Relaxed surfaces of Hf2Si (Fddd)

Miller indices refer to the conventional cell with roughly a = 5.2 Å, b = 9.0 Å, c = 18.9 Å. A slab's termination, or an adsorbate's site, needn't be the most stable one. Unless it was free, the lattice is the bulk crystal's, which may come from another functional.

A (010) slab (24 Hf and 12 Si atoms), relaxed in r2SCAN:
36
Lattice="5.2955 0 0 -2.6478 9.3177 0 0 0 27.6962" pbc="T T F"
Hf -0.662 2.329 7.742
Si 3.273 0.027 8.071
Si 0.699 4.631 8.071
Hf 3.342 5.431 8.283
Hf -2.018 8.546 8.283
Hf 1.986 2.329 8.969
Hf 0.662 6.988 9.522
Hf 4.656 0.878 10.448
Hf -0.685 3.781 10.448
Si 2.003 0.009 10.48
Si 1.968 4.649 10.48
Hf -1.986 6.988 11.075
Hf 1.986 2.329 12.056
Si 3.293 4.679 12.703
Hf 0.666 5.534 12.723
Hf 0.657 8.442 12.723
Si -1.969 9.297 12.703
Hf -0.662 2.329 13.449
Hf -1.986 6.988 14.247
Si 4.617 0.02 14.994
Hf 1.99 0.875 14.973
Hf 1.981 3.784 14.973
Si -0.645 4.639 14.994
Hf 0.662 6.988 15.641
Hf -0.662 2.329 16.621
Si 0.68 4.668 17.216
Hf 3.332 5.537 17.248
Hf -2.008 8.44 17.248
Si 0.644 9.308 17.216
Hf 1.986 2.329 18.174
Hf 0.662 6.988 18.727
Hf 4.665 0.772 19.414
Hf -0.694 3.887 19.414
Si 1.949 4.686 19.625
Si -0.625 9.29 19.625
Hf -1.986 6.988 19.954

A (011) slab (24 Hf and 12 Si atoms), relaxed in r2SCAN:
36
Lattice="5.2955 0 0 0 10.3584 0 0 0 25.9382" pbc="T T F"
Hf 4.625 2.9 7.644
Hf 3.319 8.079 7.644
Si 1.991 3.687 7.796
Si 0.657 8.867 7.796
Hf 1.907 0.943 8.366
Hf 0.741 6.122 8.366
Hf 4.592 0.326 9.489
Hf 3.352 5.505 9.489
Si 3.271 2.731 9.941
Si 4.672 7.911 9.941
Hf 0.622 3.501 10.263
Hf 2.026 8.681 10.263
Hf 1.978 0.942 11.573
Hf 0.67 6.122 11.573
Si 4.62 1.704 11.937
Si 3.323 6.883 11.937
Hf 3.312 4.119 12.354
Hf 4.631 9.298 12.354
Hf 0.665 3.511 13.585
Hf 1.983 8.69 13.585
Si 0.675 0.747 14.001
Si 1.972 5.926 14.001
Hf 3.317 1.508 14.365
Hf 4.626 6.688 14.365
Hf 3.27 4.129 15.675
Hf 4.674 9.308 15.675
Si 0.623 4.898 15.997
Si 2.024 10.078 15.997
Hf 0.704 2.125 16.449
Hf 1.944 7.304 16.449
Hf 3.389 1.508 17.572
Hf 4.554 6.687 17.572
Si 4.638 3.943 18.142
Si 3.305 9.122 18.142
Hf 1.977 4.73 18.294
Hf 0.671 9.909 18.294

A (001) slab (16 Hf and 8 Si atoms), relaxed in r2SCAN with the first 12 atoms held:
24
Lattice="5.2429 0 0 -2.5686 4.5706 0 0 0 32.1778" pbc="T T F"
Hf 3.335 0.349 12.159
Hf 0.623 1.936 12.159
Hf -1.926 3.428 13.616
Si -0.642 1.143 14.504
Si 1.979 1.143 14.473
Hf 0.695 3.428 15.36
Hf 0.714 0.349 16.818
Hf 3.245 1.936 16.818
Hf 0.695 3.428 18.275
Si -0.642 1.143 19.132
Si -1.926 3.428 19.163
Hf 1.979 1.143 20.019
Hf 2.081 2.704 7.641
Hf -0.691 4.152 7.641
Hf -0.642 1.143 8.812
Si 0.695 3.428 9.838
Si 1.979 1.143 9.856
Hf -1.926 3.428 10.659
Hf -0.577 2.643 21.485
Hf 1.967 4.213 21.485
Hf 1.979 1.143 22.933
Si -1.926 3.428 23.811
Si 0.695 3.428 23.845
Hf -0.642 1.143 24.45

A (013) slab (32 Hf and 16 Si atoms), relaxed in r2SCAN:
48
Lattice="5.2955 0 0 0 16.4657 0 0 0 23.9372" pbc="T T F"
Si 0.607 5.174 7.497
Si 4.689 13.407 7.497
Hf 1.969 0.629 7.906
Hf 3.326 8.862 7.906
Hf 4.662 2.707 8.104
Hf 0.634 10.94 8.104
Hf 3.327 5.63 8.206
Hf 1.968 13.863 8.206
Hf 0.602 7.709 8.573
Hf 4.693 15.942 8.573
Si 1.999 3.304 8.654
Si 3.297 11.537 8.654
Si 3.358 1.382 10.103
Si 1.938 9.614 10.103
Hf 0.709 5.139 10.305
Hf 4.587 13.372 10.305
Hf 3.299 7.256 10.616
Hf 1.996 15.489 10.616
Hf 0.709 1.869 10.732
Hf 4.587 10.102 10.732
Hf 3.356 3.989 11.028
Hf 1.939 12.222 11.028
Si 0.653 7.753 11.341
Si 4.642 15.985 11.341
Si 4.642 5.876 12.596
Si 0.653 14.109 12.596
Hf 3.356 1.407 12.91
Hf 1.939 9.64 12.91
Hf 0.709 3.527 13.205
Hf 4.587 11.76 13.205
Hf 1.996 6.373 13.322
Hf 3.299 14.606 13.322
Hf 0.709 0.257 13.632
Hf 4.587 8.49 13.632
Si 3.358 4.015 13.834
Si 1.938 12.247 13.834
Si 1.999 2.092 15.283
Si 3.297 10.325 15.283
Hf 4.693 5.92 15.364
Hf 0.602 14.152 15.364
Hf 1.968 7.999 15.731
Hf 3.327 16.232 15.731
Hf 4.662 2.689 15.834
Hf 0.634 10.922 15.834
Hf 1.969 4.767 16.031
Hf 3.326 13 16.031
Si 0.607 0.222 16.44
Si 4.689 8.455 16.44

A (101) slab (32 Hf and 16 Si atoms), relaxed in r2SCAN:
48
Lattice="9.0505 0 0 0 9.6866 0 0 0 23.9058" pbc="T T F"
Si 3.324 0.302 7.481
Si 5.727 5.145 7.481
Hf 8.051 1.029 7.911
Hf 1 5.873 7.911
Hf 1.808 2.422 8.192
Hf 4.956 2.522 8.153
Hf 7.243 7.265 8.192
Hf 4.094 7.366 8.153
Hf 7.902 3.878 8.579
Si 3.416 4.701 8.643
Hf 1.148 8.721 8.579
Si 5.635 9.545 8.643
Si 1.111 4.312 10.108
Si 7.939 9.155 10.108
Hf 3.412 0.311 10.283
Hf 5.639 5.155 10.283
Hf 6.369 1.714 10.631
Hf 2.681 6.558 10.631
Hf 0.413 1.711 10.709
Hf 8.637 6.554 10.709
Hf 3.411 3.123 10.995
Hf 5.639 7.966 10.995
Si 7.918 3.943 11.343
Si 1.133 8.786 11.343
Si 5.658 3.572 12.563
Si 3.393 8.416 12.563
Hf 1.114 4.393 12.911
Hf 7.937 9.236 12.911
Hf 4.939 0.961 13.197
Hf 4.112 5.804 13.197
Hf 1.844 0.958 13.274
Hf 7.207 5.801 13.274
Hf 7.937 2.361 13.623
Hf 1.113 7.204 13.623
Si 3.414 3.203 13.797
Si 5.636 8.046 13.797
Si 1.11 2.814 15.263
Hf 5.673 3.638 15.327
Si 7.941 7.657 15.263
Hf 3.377 8.481 15.327
Hf 6.333 0.25 15.714
Hf 2.718 5.094 15.714
Hf 0.431 0.15 15.753
Hf 8.62 4.993 15.753
Hf 3.526 1.643 15.994
Hf 5.525 6.486 15.994
Si 7.849 2.371 16.425
Si 1.201 7.214 16.425

A (133) slab (40 Hf and 20 Si atoms), relaxed in r2SCAN:
60
Lattice="9.1419 0 0 2.24 10.1133 0 0 0 26.3975" pbc="T T F"
Hf 3.474 4.853 7.722
Si 10.347 8.929 7.742
Hf 6.324 6.256 8.102
Hf 9.642 6.267 8.193
Hf 5.625 9.608 8.24
Si 1.215 3.523 8.32
Si 5.738 3.582 8.258
Hf 6.522 0.948 8.681
Hf 3.421 7.604 8.695
Hf 0.4 0.85 8.765
Si 8.033 8.369 8.837
Hf 3.49 2.198 9.308
Hf 8.036 3.794 9.79
Si 5.727 7.815 10.222
Hf 1.973 5.217 10.463
Hf 4.956 5.158 10.541
Hf 10.275 8.626 10.529
Si 5.771 2.512 10.792
Si 1.205 2.553 10.784
Hf 8.04 6.494 10.984
Hf 4.244 10.009 11.039
Hf 7.233 9.953 11.089
Si 3.471 7.349 11.424
Hf 8.072 1.215 11.606
Hf 3.494 2.801 12.337
Si 10.319 6.796 12.618
Hf 6.593 4.16 12.83
Hf 9.56 4.118 12.936
Hf 5.773 7.597 12.946
Si 1.219 1.478 13.211
Si 5.804 1.501 13.186
Hf 3.49 5.496 13.451
Hf 8.845 8.975 13.461
Hf 2.67 8.933 13.568
Si 8.086 6.297 13.779
Hf 3.529 0.178 14.061
Hf 8.093 1.765 14.791
Si 5.792 5.744 14.973
Hf 2.03 3.14 15.308
Hf 5.019 3.084 15.358
Hf 10.365 6.599 15.413
Si 5.818 0.427 15.613
Si 1.252 0.468 15.606
Hf 8.13 4.467 15.869
Hf 4.307 7.935 15.857
Hf 7.29 7.875 15.935
Si 3.536 5.278 16.175
Hf 10.369 9.299 16.607
Hf 3.533 0.781 17.09
Hf 6.623 2.13 17.632
Si 1.23 4.724 17.56
Hf 0.501 2.032 17.716
Hf 5.842 5.489 17.703
Si 3.525 9.511 18.139
Si 8.048 9.57 18.078
Hf 3.638 3.485 18.157
Hf 8.763 6.826 18.204
Hf 2.939 6.837 18.296
Si 8.057 4.164 18.655
Hf 5.789 8.24 18.675

A (012) slab (32 Hf and 16 Si atoms), relaxed in r2SCAN:
48
Lattice="5.2955 0 0 -2.6478 12.9896 0 0 0 27.576" pbc="T T F"
Hf 4.664 1.841 7.663
Hf -0.716 12.846 7.803
Si 2.023 2.579 8.061
Si 2.056 9.147 8.095
Hf -0.661 9.711 8.72
Hf 2.015 11.847 8.69
Hf 3.323 6.837 9.133
Hf 0.737 4.679 9.336
Si 0.685 7.501 9.582
Si 3.312 0.996 9.818
Hf 3.353 3.75 10.212
Hf 0.656 1.612 10.345
Hf -0.652 11.775 10.774
Hf 1.976 9.63 10.869
Si -0.655 5.918 11.342
Si 1.984 12.388 11.392
Hf -0.67 8.651 11.803
Hf 1.986 6.516 11.892
Hf 0.666 3.704 12.378
Hf 3.331 1.559 12.527
Si 3.31 4.311 12.95
Si -1.97 10.82 13.008
Hf 0.684 0.589 13.494
Hf 0.672 11.441 13.618
Hf 1.976 8.611 13.958
Hf -0.684 6.473 14.082
Si 1.985 2.751 14.626
Si -0.677 9.232 14.568
Hf 1.965 5.503 15.049
Hf -0.666 3.358 15.198
Hf 3.309 0.545 15.684
Hf -1.978 11.4 15.773
Si 0.655 1.144 16.234
Si 0.664 7.663 16.184
Hf 0.671 10.421 16.707
Hf 3.299 8.276 16.802
Hf -0.656 5.45 17.231
Hf 1.943 3.311 17.364
Si 1.984 6.066 17.758
Si 1.962 12.55 17.994
Hf 4.559 2.383 18.24
Hf 1.972 0.225 18.443
Hf 0.633 8.204 18.886
Hf -1.987 10.34 18.856
Si 3.273 4.482 19.515
Si 0.591 10.905 19.481
Hf 3.363 7.205 19.773
Hf 0.632 5.221 19.913

A (131) slab (32 Hf and 16 Si atoms), relaxed in r2SCAN:
48
Lattice="9.1419 0 0 -2.3006 9.4094 0 0 0 25.3873" pbc="T T F"
Si 1.213 4.267 7.665
Si 5.758 8.996 8.112
Hf 3.395 0.421 8.399
Hf 6.547 1.909 8.514
Hf 0.391 1.799 8.597
Hf 3.496 3.274 8.779
Hf -1.063 4.985 9.003
Hf 1.847 6.488 9.076
Hf 4.986 6.474 9.195
Hf -1.129 7.996 9.345
Si 3.509 8.774 9.304
Si 1.215 3.991 10.104
Si 5.777 3.986 10.053
Si 1.17 8.577 10.781
Hf 8.05 0.047 10.866
Hf 2.016 1.503 11.018
Hf 4.998 1.472 11.076
Hf 8.073 2.941 11.225
Hf 3.498 4.671 11.472
Hf 6.56 6.124 11.631
Hf 0.418 6.087 11.742
Hf 3.493 7.548 11.87
Si -1.064 8.428 12.06
Si 1.226 3.594 12.729
Si 5.797 3.625 12.658
Si 5.786 8.201 13.328
Hf 1.229 9.08 13.517
Hf 6.605 1.132 13.646
Hf 0.464 1.095 13.757
Hf 3.525 2.548 13.915
Hf 8.092 4.277 14.162
Hf 2.025 5.747 14.311
Hf 5.007 5.716 14.369
Hf -1.027 7.172 14.521
Si 3.553 8.051 14.606
Si 1.246 3.233 15.335
Si 5.808 3.228 15.283
Hf 5.851 8.632 16.042
Si 1.213 7.854 16.083
Hf 2.037 0.745 16.193
Hf 5.176 0.731 16.311
Hf 8.086 2.234 16.385
Hf 3.527 3.945 16.608
Hf 6.632 5.42 16.791
Hf 0.476 5.31 16.874
Hf 3.628 6.798 16.988
Si -1.036 7.632 17.276
Si 5.81 2.951 17.722

A (111) slab (24 Hf and 12 Si atoms), relaxed in r2SCAN with the first 12 atoms held:
36
Lattice="5.2429 0 0 -1.3372 9.5939 0 0 0 27.6308" pbc="T T F"
Hf 0.079 6.57 11.939
Hf 2.701 8.263 12.354
Hf 4.038 1.501 13.049
Hf 2.772 4.799 13.041
Si 1.416 2.362 13.26
Hf 0.151 9.323 14.151
Si 1.416 6.857 14.363
Si 4.038 6.887 14.37
Hf 0.06 4.421 14.582
Si 0.132 1.788 15.472
Hf 2.754 2.65 15.684
Hf 2.682 8.945 15.692
Hf 2.673 7.507 7.696
Hf 0.071 9.213 7.975
Hf 0.01 5.96 8.638
Hf 1.374 2.596 8.698
Si 4.004 3.477 8.732
Hf 4.037 0.808 9.488
Si 1.36 7.969 9.968
Si 3.986 7.964 9.965
Hf 2.627 5.522 10.141
Si 2.752 2.867 11.019
Hf 1.35 0.48 11.2
Hf 0.119 3.744 11.209
Hf 2.752 5.485 16.412
Hf 0.136 7.16 16.805
Hf 1.453 0.402 17.484
Si 4.088 1.255 17.645
Hf 0.201 3.687 17.581
Hf 2.839 8.225 18.565
Hf 2.772 3.288 18.91
Si 1.472 5.805 18.863
Si 4.082 5.791 18.863
Hf 0.223 1.503 19.938
Hf 0.167 7.983 19.925
Si 2.832 0.709 19.975

A (100) slab (32 Hf and 16 Si atoms), relaxed in r2SCAN:
48
Lattice="9.0505 0 0 -4.5252 9.3177 0 0 0 24.2672" pbc="T T F"
Si 3.382 0.066 7.461
Si 3.406 4.593 7.461
Hf 1.851 2.249 7.615
Hf 4.937 2.41 7.615
Hf 8.001 0.924 7.662
Hf -1.214 3.735 7.662
Si 1.154 4.692 8.738
Si 1.109 9.285 8.738
Hf 5.628 5.447 8.838
Hf -0.482 7.006 8.779
Hf 2.745 6.971 8.779
Hf -3.365 8.529 8.838
Hf 3.402 0.872 10.14
Hf 3.386 3.787 10.14
Hf 0.408 2.348 10.159
Hf 6.38 2.311 10.159
Si -1.146 4.662 10.184
Si 3.408 9.315 10.184
Hf 1.134 5.545 11.421
Hf -1.835 7.003 11.438
Hf 4.098 6.973 11.438
Hf 1.128 8.432 11.421
Si 5.661 4.665 11.488
Si -3.399 9.312 11.488
Si 3.399 0.006 12.779
Hf 7.922 0.886 12.846
Hf 1.835 2.315 12.829
Hf 4.953 2.344 12.829
Hf -1.134 3.773 12.846
Si 3.389 4.653 12.779
Si 5.642 0.003 14.084
Si 1.146 4.656 14.084
Hf 5.664 5.531 14.127
Hf -0.408 6.97 14.108
Hf 2.671 7.007 14.108
Hf -3.402 8.446 14.127
Hf 3.365 0.788 15.429
Hf 3.423 3.871 15.429
Si 7.942 0.033 15.53
Hf 0.482 2.312 15.489
Hf 6.306 2.347 15.489
Si -1.154 4.626 15.53
Hf 1.214 5.583 16.606
Hf 1.049 8.394 16.606
Hf 4.114 6.908 16.652
Hf -1.851 7.069 16.652
Si 5.645 4.725 16.807
Si -3.382 9.252 16.807

A (130) slab (64 Hf and 32 Si atoms), relaxed in r2SCAN:
96
Lattice="9.1419 0 0 0 18.6354 0 0 0 24.2834" pbc="T T F"
Si 8.06 0.113 7.506
Si 3.489 9.204 7.506
Hf 6.525 2.427 7.618
Hf 1.954 6.891 7.618
Hf 3.397 0.997 7.703
Hf 0.366 2.351 7.74
Hf 3.476 3.852 7.707
Hf 8.047 5.466 7.707
Hf 4.937 6.967 7.74
Hf 7.968 8.32 7.703
Si 3.523 13.971 7.673
Si 8.094 13.982 7.673
Si 5.801 0.014 8.723
Si 1.23 9.304 8.723
Hf 2.746 11.614 8.827
Hf 8.749 11.617 8.79
Hf 5.806 13.128 8.841
Hf 1.235 14.825 8.841
Hf 4.178 16.336 8.79
Hf 7.317 16.339 8.827
Si 1.195 4.666 8.929
Si 5.766 4.651 8.929
Hf 5.739 10.036 8.851
Hf 1.169 17.917 8.851
Si 3.518 13.99 10.109
Si 8.089 13.963 10.109
Si 3.472 0.006 10.204
Hf 8.059 0.893 10.184
Hf 1.997 2.345 10.175
Hf 4.989 2.323 10.242
Hf 8.061 3.787 10.224
Hf 3.49 5.531 10.224
Hf 0.418 6.995 10.242
Hf 6.568 6.973 10.175
Hf 3.488 8.425 10.184
Si 8.043 9.312 10.204
Hf 4.306 11.632 11.346
Hf 8.877 16.321 11.346
Hf 1.218 10.19 11.42
Hf 1.238 13.089 11.377
Hf 5.809 14.864 11.377
Hf 5.789 17.764 11.42
Si 1.229 0.028 11.503
Si 1.212 4.65 11.533
Si 5.783 4.668 11.533
Si 5.8 9.29 11.503
Hf 7.294 11.65 11.464
Hf 2.723 16.304 11.464
Hf 6.601 2.332 12.819
Hf 2.03 6.986 12.819
Si 3.524 9.346 12.781
Si 3.541 13.967 12.751
Si 8.112 13.986 12.751
Si 8.095 18.607 12.781
Hf 3.534 0.872 12.863
Hf 0.446 2.314 12.937
Hf 3.515 3.771 12.907
Hf 8.086 5.546 12.907
Hf 5.017 7.004 12.937
Hf 8.105 8.446 12.863
Hf 8.905 11.641 14.041
Hf 4.334 16.312 14.041
Si 1.281 9.323 14.079
Hf 5.836 10.21 14.1
Hf 2.756 11.662 14.108
Hf 5.834 13.104 14.059
Hf 1.263 14.849 14.059
Hf 7.327 16.291 14.108
Hf 1.265 17.743 14.1
Si 5.852 18.63 14.079
Si 5.805 4.645 14.175
Si 1.234 4.673 14.175
Hf 8.155 0.718 15.433
Hf 8.089 3.811 15.442
Hf 3.518 5.507 15.442
Hf 3.584 8.6 15.433
Si 3.558 13.984 15.354
Si 8.129 13.969 15.354
Hf 2.006 2.296 15.456
Hf 5.146 2.299 15.493
Hf 0.575 7.019 15.493
Hf 6.577 7.021 15.456
Si 8.093 9.331 15.56
Si 3.523 18.622 15.56
Hf 4.386 11.669 16.544
Hf 8.957 16.284 16.544
Si 1.23 4.654 16.61
Si 5.801 4.664 16.61
Hf 1.355 10.315 16.58
Hf 1.277 13.17 16.576
Hf 5.848 14.783 16.576
Hf 5.926 17.638 16.58
Hf 7.37 11.745 16.665
Hf 2.799 16.208 16.665
Si 5.835 9.431 16.777
Si 1.264 18.522 16.777

A (113) slab (24 Hf and 12 Si atoms), relaxed in r2SCAN with the first 12 atoms held:
36
Lattice="5.2429 0 0 1.2315 11.5682 0 0 0 25.6498" pbc="T T F"
Si 1.364 8.536 11.181
Hf 1.292 11.309 11.369
Hf 3.985 9.251 11.707
Si 1.416 2.075 12.102
Si 4.038 2.1 12.12
Hf 2.701 6.492 12.515
Hf 5.394 4.434 12.852
Si 5.322 7.207 13.04
Hf 2.754 0.031 13.435
Hf 1.435 9.541 13.773
Hf 2.682 3.493 14.131
Hf 5.375 1.435 14.468
Si 3.964 11.304 7.526
Hf 2.704 2.517 7.849
Hf 0.053 0.346 8.146
Si 3.978 4.846 8.435
Si 1.439 4.862 8.435
Hf 5.267 9.168 8.894
Hf 2.726 7.126 9.34
Si 2.663 9.901 9.282
Hf 5.347 2.793 9.718
Hf 2.776 0.685 10.112
Hf 5.288 6.236 10.385
Hf 2.715 4.136 10.812
Si 4.027 5.81 14.889
Hf 3.951 8.594 15.051
Hf 1.406 6.559 15.418
Si 5.299 10.935 15.739
Si 2.705 10.95 15.751
Hf 5.389 3.787 16.185
Hf 2.769 1.703 16.477
Si 2.772 4.507 16.777
Hf 1.39 8.973 17.09
Hf 4.044 6.933 17.398
Hf 0.158 0.633 17.704
Hf 4.02 10.198 18.005

A (112) slab (40 Hf and 20 Si atoms), relaxed in r2SCAN:
60
Lattice="5.2429 0 0 -0.1057 20.7567 0 0 0 23.9749" pbc="T T F"
Hf -0.02 8.699 7.592
Hf -0.023 12.023 7.628
Hf 3.959 3.415 7.673
Hf 1.235 17.416 7.739
Si 1.354 4.225 7.81
Si 1.209 14.547 7.838
Si 2.518 19.829 7.909
Si 0.008 19.853 7.907
Hf 2.595 6.651 8.246
Hf 2.613 10.082 8.299
Hf 1.402 1.505 8.379
Hf 3.832 15.296 8.381
Hf 2.598 12.731 9.52
Hf 3.885 18.002 9.485
Hf 3.958 0.815 9.557
Hf 5.186 5.933 9.601
Si 1.298 8.337 9.938
Si 3.943 8.361 9.946
Si -0.014 13.548 9.914
Si 0.054 3.207 9.995
Hf 0.054 10.782 10.215
Hf 2.689 3.985 10.308
Hf 1.314 15.988 10.272
Hf 1.271 19.53 10.377
Hf 1.381 1.428 11.626
Hf 2.641 6.59 11.59
Hf 2.59 10.079 11.661
Hf 3.862 15.271 11.651
Si 4.002 2.201 12.013
Si 3.915 12.517 11.962
Si -0.077 17.726 11.983
Si 2.645 17.749 11.991
Hf 0.085 4.639 12.314
Hf 1.293 13.29 12.349
Hf 3.949 20.204 12.324
Hf 0.033 8.128 12.385
Hf 1.298 15.944 13.598
Hf -0.014 10.732 13.667
Hf 1.254 19.487 13.703
Hf 2.62 3.936 13.76
Si 1.377 6.381 14.037
Si 3.975 6.357 14.029
Si 2.62 11.511 13.98
Si 2.688 1.17 14.061
Hf 2.731 8.784 14.374
Hf 3.959 13.903 14.418
Hf 0.076 1.987 14.455
Hf 3.926 17.473 14.49
Hf 1.273 13.213 15.596
Hf 3.98 20.179 15.594
Hf 0.061 4.636 15.676
Hf 0.08 8.067 15.729
Si 1.465 0.171 16.137
Si 0.051 15.646 16.066
Si 2.561 15.622 16.068
Si 1.321 10.493 16.165
Hf 1.333 18.059 16.236
Hf 2.697 2.695 16.347
Hf 3.958 11.303 16.302
Hf 2.695 6.019 16.383

A (115) slab (64 Hf and 32 Si atoms), relaxed in r2SCAN:
96
Lattice="5.2429 0 0 2.3573 29.488 0 0 0 26.5778" pbc="T T F"
Si 1.343 5.826 7.583
Si 3.922 5.834 7.661
Hf 5.302 1.471 8.222
Si 1.332 12.418 8.217
Hf 3.873 16.34 8.232
Si 5.118 27.098 8.207
Hf 2.66 3.507 8.321
Hf 6.496 18.394 8.437
Hf 5.264 7.881 8.944
Hf 3.884 12.968 8.93
Hf 2.428 27.673 8.913
Hf 2.596 10.038 9.031
Hf 3.823 22.584 8.995
Hf 6.372 24.717 9.03
Hf 2.689 0.244 9.147
Hf 1.265 15.029 9.18
Si 5.232 10.65 9.557
Si 3.771 25.359 9.562
Hf 5.295 4.611 9.669
Hf 3.875 19.395 9.657
Hf 2.56 6.814 9.832
Hf 6.365 21.476 9.81
Si 1.389 2.335 10.431
Si 3.982 2.328 10.419
Si 2.555 17.11 10.442
Si 5.206 17.117 10.455
Hf 1.322 12.702 10.985
Hf 5.108 27.413 10.976
Si 3.919 8.837 11.12
Si 2.455 23.551 11.111
Hf 0.087 0.017 11.159
Hf 3.901 14.796 11.166
Hf 2.723 4.411 11.726
Hf 6.533 19.184 11.722
Hf 5.078 24.103 11.741
Hf 1.297 9.383 11.752
Hf 5.269 6.517 11.898
Hf 3.861 11.467 11.936
Hf 3.829 21.253 11.888
Hf 2.411 26.189 11.926
Hf 2.701 1.12 12.555
Si 2.644 7.069 12.58
Hf 1.273 15.887 12.562
Si 6.444 21.818 12.577
Hf 5.267 3.206 12.715
Hf 3.829 17.955 12.733
Si 2.61 13.569 13.3
Si 5.214 13.552 13.288
Si 3.758 28.271 13.278
Si 6.397 28.288 13.29
Hf 2.54 23.885 13.845
Hf 3.987 9.146 13.863
Si 1.368 5.283 13.998
Hf 1.31 11.232 14.023
Si 5.168 20.022 14.001
Hf 5.096 25.953 14.016
Hf 0.15 0.885 14.642
Hf 3.985 5.835 14.68
Hf 3.957 15.651 14.651
Hf 2.54 20.588 14.69
Hf 2.715 2.969 14.826
Hf 6.534 17.737 14.836
Hf 1.288 7.941 14.852
Hf 5.078 22.656 14.856
Hf 3.925 12.336 15.419
Hf 2.467 27.044 15.412
Si 5.335 3.515 15.458
Si 3.914 18.289 15.467
Hf 1.261 14.427 15.602
Hf 5.047 29.138 15.593
Si 2.622 10.017 16.147
Si 3.814 24.73 16.136
Si 6.406 24.723 16.123
Si 5.273 10.024 16.159
Hf 1.452 5.538 16.746
Hf 5.246 20.364 16.768
Hf 3.96 7.741 16.908
Hf 2.494 22.445 16.921
Si 4.022 1.702 17.021
Si 2.598 16.481 17.016
Hf 1.322 12.108 17.43
Hf 5.104 26.811 17.397
Hf 1.415 2.314 17.547
Hf 5.239 17.123 17.548
Hf 3.99 4.471 17.634
Hf 2.545 19.256 17.583
Hf 2.485 28.872 17.648
Hf 3.941 14.167 17.665
Hf 5.115 23.447 18.141
Hf 1.351 8.845 18.257
Hf 2.496 25.5 18.346
Hf 3.953 10.881 18.356
Si 1.251 14.742 18.371
Si 5.037 29.422 18.361
Si 5.333 6.518 18.917
Si 2.669 6.526 18.994
